Relaxed surfaces of Hf2IrN2 (I4/mmm)

Miller indices refer to the conventional cell with roughly a = 3.2 Å, c = 12.5 Å. A slab's termination, or an adsorbate's site, needn't be the most stable one. Unless it was free, the lattice is the bulk crystal's, which may come from another functional.

A (001) slab (6 Hf, 3 Ir and 6 N atoms), relaxed in r2SCAN:
15
Lattice="3.1636 0 0 0 3.1636 0 0 0 31.5381" pbc="T T F"
N 0 0 7.453
Hf 1.582 1.582 7.823
Ir 0 0 9.596
Hf 1.582 1.582 11.433
N 0 0 11.719
N 1.582 1.582 13.659
Hf 0 0 13.938
Ir 1.582 1.582 15.769
Hf 0 0 17.6
N 1.582 1.582 17.879
N 0 0 19.819
Hf 1.582 1.582 20.105
Ir 0 0 21.943
Hf 1.582 1.582 23.715
N 0 0 24.085

A (110) slab (12 Hf, 6 Ir and 12 N atoms), relaxed in r2SCAN:
30
Lattice="4.4741 0 0 -2.237 6.1601 0 0 0 26.1852" pbc="T T F"
N 0 2.115 7.502
N 2.237 4.045 7.502
Ir 0 0 7.638
Hf 2.237 1.873 7.553
Hf 0 4.287 7.553
Hf 0 1.795 9.722
N 2.237 2.102 9.687
N 0 4.059 9.687
Hf 2.237 4.365 9.722
Ir 2.237 0 9.852
Ir 0 0 12.032
Hf 2.237 1.843 11.97
N 0 2.111 11.976
N 2.237 4.049 11.976
Hf 0 4.317 11.97
Ir 2.237 0 14.153
Hf 0 1.843 14.215
N 2.237 2.111 14.21
N 0 4.049 14.21
Hf 2.237 4.317 14.215
Ir 0 0 16.333
Hf 2.237 1.795 16.463
N 0 2.102 16.499
N 2.237 4.059 16.499
Hf 0 4.365 16.463
Ir 2.237 0 18.547
Hf 0 1.873 18.632
Hf 2.237 4.287 18.632
N 2.237 2.115 18.684
N 0 4.045 18.684
